Relaxed structures from a DFT study of Hf(N(CH3)2)2N adsorbed on Hf/N-terminated HfN(100)

They can include metastable forms and reference structures, such as a clean host or a free molecule. Learned potentials proposed many of the starting structures, and made any amorphous part.

A slab (C4H12Hf41N43), relaxed in rev-vdW-DF2 with the first 40 atoms held:
100
Lattice="10.1277 0 0 0 10.1277 0 0 0 27.5" pbc="T T F"
N 0.01 0 6
Hf 5.074 0 6
N 3.048 1.013 6
Hf 8.112 1.013 6
Hf 1.023 2.026 6
N 6.087 2.026 6
Hf 4.061 3.038 6
N 9.125 3.038 6
N 2.035 4.051 6
Hf 7.099 4.051 6
Hf 0.01 5.064 6
N 5.074 5.064 6
Hf 3.048 6.077 6
N 8.112 6.077 6
N 1.023 7.089 6
Hf 6.087 7.089 6
N 4.061 8.102 6
Hf 9.125 8.102 6
Hf 2.035 9.115 6
N 7.099 9.115 6
Hf 0.01 0 8.265
N 5.074 0 8.265
Hf 3.048 1.013 8.265
N 8.112 1.013 8.265
N 1.023 2.026 8.265
Hf 6.087 2.026 8.265
N 4.061 3.038 8.265
Hf 9.125 3.038 8.265
Hf 2.035 4.051 8.265
N 7.099 4.051 8.265
N 0.01 5.064 8.265
Hf 5.074 5.064 8.265
N 3.048 6.077 8.265
Hf 8.112 6.077 8.265
Hf 1.023 7.089 8.265
N 6.087 7.089 8.265
Hf 4.061 8.102 8.265
N 9.125 8.102 8.265
N 2.035 9.115 8.265
Hf 7.099 9.115 8.265
Hf 8.131 0.994 10.534
Hf 1.038 1.985 10.524
Hf 4.046 3.017 10.508
Hf 7.1 4.05 10.509
Hf 0.016 5.069 10.522
Hf 3.048 6.105 10.524
Hf 6.065 7.104 10.532
Hf 9.147 8.119 10.526
Hf 5.035 10.118 10.526
N 3.05 1.018 10.574
N 6.087 2.018 10.561
N 9.132 3.034 10.558
N 2.036 4.046 10.559
N 5.072 5.056 10.555
N 8.107 6.083 10.552
N 1.028 7.101 10.567
N 4.059 8.106 10.557
Hf 2.043 9.127 10.63
N 7.09 9.115 10.555
N 0.013 10.126 10.556
Hf 6.116 2.031 12.699
Hf 9.122 3.055 12.703
Hf 2.029 4.061 12.695
Hf 5.079 5.053 12.697
Hf 8.095 6.068 12.703
Hf 7.1 9.106 12.698
N 5.099 0.003 12.774
Hf 10.068 0.008 12.836
N 8.092 1.016 12.846
N 1.008 2.044 12.771
N 4.078 3.067 12.801
N 7.095 4.048 12.845
N 3.05 6.055 12.803
Hf 0.971 7.001 12.753
Hf 4.104 8.046 12.84
N 9.109 8.085 12.807
N 10.126 5.041 12.859
N 6.101 7.078 12.852
N 2.033 9.115 12.907
Hf 3.092 1.091 13.007
N 2.943 0.782 14.986
Hf 2.087 9.233 15.012
N 3.956 8.002 15.223
N 10.126 10.041 15.22
H 0.655 1.916 15.433
H 2.964 6.133 15.422
H 9.153 8.162 15.423
H 5.225 9.683 15.44
H 8.986 1.698 15.543
H 4.754 6.025 15.493
H 8.05 9.578 15.482
H 6.06 8.082 15.588
C 9.98 1.263 15.798
C 3.869 6.646 15.779
C 5.136 8.656 15.819
C 9.058 9.199 15.775
H 10.036 1.235 16.904
H 3.854 6.663 16.887
H 5.058 8.705 16.923
H 9.075 9.202 16.884

A slab (C4H12Hf41N43), relaxed in rev-vdW-DF2 with the first 40 atoms held:
100
Lattice="10.1277 0 0 0 10.1277 0 0 0 27.5" pbc="T T F"
N 0.01 0 6
Hf 5.074 0 6
N 3.048 1.013 6
Hf 8.112 1.013 6
Hf 1.023 2.026 6
N 6.087 2.026 6
Hf 4.061 3.038 6
N 9.125 3.038 6
N 2.035 4.051 6
Hf 7.099 4.051 6
Hf 0.01 5.064 6
N 5.074 5.064 6
Hf 3.048 6.077 6
N 8.112 6.077 6
N 1.023 7.089 6
Hf 6.087 7.089 6
N 4.061 8.102 6
Hf 9.125 8.102 6
Hf 2.035 9.115 6
N 7.099 9.115 6
Hf 0.01 0 8.265
N 5.074 0 8.265
Hf 3.048 1.013 8.265
N 8.112 1.013 8.265
N 1.023 2.026 8.265
Hf 6.087 2.026 8.265
N 4.061 3.038 8.265
Hf 9.125 3.038 8.265
Hf 2.035 4.051 8.265
N 7.099 4.051 8.265
N 0.01 5.064 8.265
Hf 5.074 5.064 8.265
N 3.048 6.077 8.265
Hf 8.112 6.077 8.265
Hf 1.023 7.089 8.265
N 6.087 7.089 8.265
Hf 4.061 8.102 8.265
N 9.125 8.102 8.265
N 2.035 9.115 8.265
Hf 7.099 9.115 8.265
Hf 5.072 0 10.509
Hf 8.126 1.035 10.531
Hf 1.013 2.065 10.526
Hf 4.039 3.053 10.508
Hf 7.128 4.052 10.524
Hf 3.008 6.062 10.524
Hf 6.092 7.083 10.522
Hf 9.142 8.08 10.526
Hf 2.017 9.097 10.534
N 0.01 0.009 10.555
N 3.04 1.012 10.561
N 6.079 2.028 10.555
N 9.128 3.04 10.557
N 2.04 4.049 10.574
Hf 0.022 5.057 10.63
N 5.069 5.064 10.559
N 8.124 6.072 10.567
N 1.021 7.086 10.556
N 4.056 8.095 10.558
N 7.105 9.121 10.552
Hf 0.001 -0.001 12.698
Hf 3.054 0.983 12.699
Hf 6.075 2.021 12.697
Hf 5.084 5.071 12.695
Hf 4.078 8.105 12.703
Hf 7.09 9.133 12.702
N 5.07 0.005 12.845
N 1.025 2.001 12.773
N 4.089 3.021 12.801
Hf 9.069 2.996 12.839
N 7.077 4.05 12.803
N 3.066 6.091 12.771
Hf 8.024 6.129 12.753
Hf 1.03 7.159 12.837
N 9.108 8.119 12.807
N 2.039 9.135 12.847
N 8.101 0.999 12.851
N 0.01 5.066 12.906
N 6.063 7.101 12.859
Hf 2.114 4.007 13.007
N 1.805 4.155 14.986
Hf 0.128 5.011 15.012
N 9.027 3.139 15.222
N 0.936 7.1 15.22
H 0.583 1.873 15.433
H 7.157 4.13 15.43
H 2.938 6.44 15.433
H 9.186 8.075 15.422
H 7.05 2.341 15.488
H 2.722 8.237 15.544
H 0.475 9.175 15.491
H 9.111 1.034 15.579
C 9.684 1.958 15.812
C 7.671 3.223 15.78
C 2.286 7.243 15.798
C 0.095 8.166 15.778
H 9.733 2.032 16.917
H 7.69 3.229 16.887
H 2.258 7.186 16.904
H 0.095 8.144 16.886
